Relaxed surfaces of Pd2PtGe3 (Pnma)

Miller indices refer to the conventional cell with roughly a = 17.3 Å, b = 3.6 Å, c = 6.2 Å. A slab's termination, or an adsorbate's site, needn't be the most stable one. Unless it was free, the lattice is the bulk crystal's, which may come from another functional.

A (011) slab (36 Ge, 24 Pd and 12 Pt atoms), relaxed in RPBE:
72
Lattice="7.3151 0 0 0 17.5566 0 0 0 22.7991" pbc="T T F"
Ge 4.326 3.983 7.186
Ge 0.669 4.796 7.186
Ge 4.327 9.841 7.28
Ge 0.723 10.663 7.263
Ge 4.381 15.671 7.263
Ge 0.669 16.494 7.28
Pt 2.139 2.987 8.202
Pt 5.797 5.792 8.202
Pd 5.826 11.691 8.222
Pd 2.169 14.643 8.222
Pd 2.139 8.789 8.257
Pd 5.796 17.546 8.257
Pd 6.507 2.96 8.372
Pd 2.85 5.818 8.372
Pd 6.529 8.867 8.425
Pt 2.903 11.631 8.426
Pt 6.56 14.704 8.426
Pd 2.871 17.468 8.425
Ge 0.707 1.116 9.143
Ge 4.33 1.857 9.123
Ge 0.672 6.921 9.123
Ge 4.364 7.662 9.143
Ge 0.706 12.769 9.138
Ge 4.364 13.566 9.138
Ge 2.632 4.067 10.382
Ge 6.289 4.711 10.382
Ge 2.645 9.948 10.424
Ge 6.312 10.564 10.416
Ge 2.655 15.771 10.416
Ge 6.302 16.387 10.424
Pd 4.16 0.042 11.256
Pt 0.515 2.93 11.287
Pt 4.173 5.848 11.287
Pd 0.503 8.737 11.256
Pd 4.189 11.715 11.304
Pd 0.531 14.62 11.304
Pd 4.74 2.937 11.495
Pd 1.082 5.842 11.495
Pd 4.769 8.82 11.543
Pt 1.099 11.708 11.512
Pt 4.756 14.627 11.512
Pd 1.111 17.515 11.543
Ge 6.284 1.169 12.375
Ge 2.616 1.786 12.383
Ge 6.274 6.993 12.383
Ge 2.627 7.609 12.375
Ge 6.297 12.845 12.417
Ge 2.64 13.49 12.417
Ge 0.908 3.99 13.661
Ge 4.565 4.788 13.661
Ge 0.907 9.894 13.656
Ge 4.599 10.635 13.676
Ge 0.941 15.699 13.676
Ge 4.565 16.441 13.656
Pd 2.4 0.088 14.374
Pt 6.026 2.852 14.373
Pt 2.369 5.926 14.373
Pd 6.058 8.69 14.374
Pd 2.421 11.739 14.427
Pd 6.079 14.596 14.427
Pd 6.79 0.011 14.542
Pd 3.133 8.767 14.542
Pd 3.103 2.913 14.577
Pd 6.76 5.865 14.577
Pt 6.79 11.765 14.597
Pt 3.132 14.57 14.597
Ge 4.602 1.063 15.519
Ge 0.891 1.885 15.536
Ge 4.548 6.893 15.536
Ge 0.944 7.716 15.519
Ge 4.603 12.761 15.613
Ge 0.945 13.574 15.613

A (011) slab with H added as an adsorbate (36 Ge, 1 H, 24 Pd and 12 Pt atoms), relaxed in RPBE with the first 42 atoms held:
73
Lattice="7.3151 0 0 0 17.5566 0 0 0 22.7991" pbc="T T F"
Ge 4.326 3.983 5.936
Ge 0.669 4.796 5.936
Ge 4.327 9.841 6.03
Ge 0.723 10.663 6.013
Ge 4.381 15.671 6.013
Ge 0.669 16.494 6.03
Pt 2.139 2.987 6.952
Pt 5.797 5.792 6.952
Pd 2.139 8.789 7.007
Pd 5.826 11.691 6.972
Pd 2.169 14.643 6.972
Pd 5.796 17.546 7.007
Pd 6.507 2.96 7.122
Pd 2.85 5.818 7.122
Pd 6.529 8.867 7.175
Pt 2.903 11.631 7.176
Pt 6.56 14.704 7.176
Pd 2.871 17.468 7.175
Ge 0.707 1.116 7.893
Ge 4.33 1.857 7.873
Ge 0.672 6.921 7.873
Ge 4.364 7.662 7.893
Ge 0.706 12.769 7.888
Ge 4.364 13.566 7.888
Ge 2.632 4.067 9.132
Ge 6.289 4.711 9.132
Ge 2.645 9.948 9.174
Ge 6.312 10.564 9.166
Ge 2.655 15.771 9.166
Ge 6.302 16.387 9.174
Pd 4.16 0.042 10.006
Pt 0.515 2.93 10.037
Pt 4.173 5.848 10.037
Pd 0.503 8.737 10.006
Pd 4.189 11.715 10.054
Pd 0.531 14.62 10.054
Pd 4.74 2.937 10.245
Pd 1.082 5.842 10.245
Pd 4.769 8.82 10.293
Pt 1.099 11.708 10.262
Pt 4.756 14.627 10.262
Pd 1.111 17.515 10.293
Ge 6.276 1.156 11.123
Ge 2.631 1.785 11.118
Ge 6.275 6.998 11.144
Ge 2.628 7.611 11.131
Ge 6.298 12.849 11.168
Ge 2.64 13.489 11.171
Ge 0.88 4.025 12.397
Ge 4.548 4.814 12.412
Ge 0.892 9.9 12.413
Ge 4.583 10.643 12.434
Ge 0.931 15.728 12.434
Ge 4.541 16.47 12.416
Pt 6 2.863 13.106
Pt 2.35 5.935 13.138
Pd 6.039 8.697 13.135
Pd 2.389 0.119 13.163
Pd 2.404 11.753 13.187
Pd 6.065 14.616 13.168
Pd 6.748 0.012 13.322
Pd 3.08 2.929 13.311
Pd 3.115 8.775 13.303
Pt 3.115 14.591 13.347
Pd 6.736 5.876 13.352
Pt 6.777 11.775 13.35
Ge 0.852 1.898 14.201
Ge 4.581 1.085 14.287
Ge 4.527 6.905 14.306
Ge 0.928 7.73 14.28
Ge 4.589 12.78 14.353
Ge 0.924 13.598 14.358
H 0.856 2.281 15.718

A (011) slab with H added as an adsorbate (36 Ge, 1 H, 24 Pd and 12 Pt atoms), relaxed in RPBE with the first 42 atoms held:
73
Lattice="7.3151 0 0 0 17.5566 0 0 0 22.7991" pbc="T T F"
Ge 4.326 3.983 5.936
Ge 0.669 4.796 5.936
Ge 4.327 9.841 6.03
Ge 0.723 10.663 6.013
Ge 4.381 15.671 6.013
Ge 0.669 16.494 6.03
Pt 2.139 2.987 6.952
Pt 5.797 5.792 6.952
Pd 2.139 8.789 7.007
Pd 5.826 11.691 6.972
Pd 2.169 14.643 6.972
Pd 5.796 17.546 7.007
Pd 6.507 2.96 7.122
Pd 2.85 5.818 7.122
Pd 6.529 8.867 7.175
Pt 2.903 11.631 7.176
Pt 6.56 14.704 7.176
Pd 2.871 17.468 7.175
Ge 0.707 1.116 7.893
Ge 4.33 1.857 7.873
Ge 0.672 6.921 7.873
Ge 4.364 7.662 7.893
Ge 0.706 12.769 7.888
Ge 4.364 13.566 7.888
Ge 2.632 4.067 9.132
Ge 6.289 4.711 9.132
Ge 2.645 9.948 9.174
Ge 6.312 10.564 9.166
Ge 2.655 15.771 9.166
Ge 6.302 16.387 9.174
Pd 4.16 0.042 10.006
Pt 0.515 2.93 10.037
Pt 4.173 5.848 10.037
Pd 0.503 8.737 10.006
Pd 4.189 11.715 10.054
Pd 0.531 14.62 10.054
Pd 4.74 2.937 10.245
Pd 1.082 5.842 10.245
Pd 4.769 8.82 10.293
Pt 1.099 11.708 10.262
Pt 4.756 14.627 10.262
Pd 1.111 17.515 10.293
Ge 6.286 1.167 11.119
Ge 2.613 1.787 11.131
Ge 6.274 6.99 11.133
Ge 2.629 7.604 11.13
Ge 6.299 12.839 11.164
Ge 2.64 13.493 11.22
Ge 0.914 3.987 12.415
Ge 4.57 4.794 12.414
Ge 0.913 9.872 12.395
Ge 4.603 10.612 12.394
Ge 0.978 15.67 12.429
Ge 4.579 16.392 12.389
Pd 2.414 0.081 13.087
Pt 6.03 2.853 13.11
Pt 2.372 5.924 13.126
Pd 6.061 8.677 13.126
Pd 6.118 14.55 13.145
Pd 2.427 11.723 13.158
Pd 3.112 2.911 13.322
Pd 6.764 5.864 13.324
Pd 3.136 8.76 13.297
Pt 6.782 11.723 13.332
Pd 6.814 17.547 13.266
Pt 3.192 14.556 13.546
Ge 4.622 1.044 14.221
Ge 0.896 1.877 14.268
Ge 4.552 6.886 14.299
Ge 0.946 7.712 14.269
Ge 4.583 12.623 14.441
Ge 0.93 13.526 14.352
H 3.61 15.256 14.932
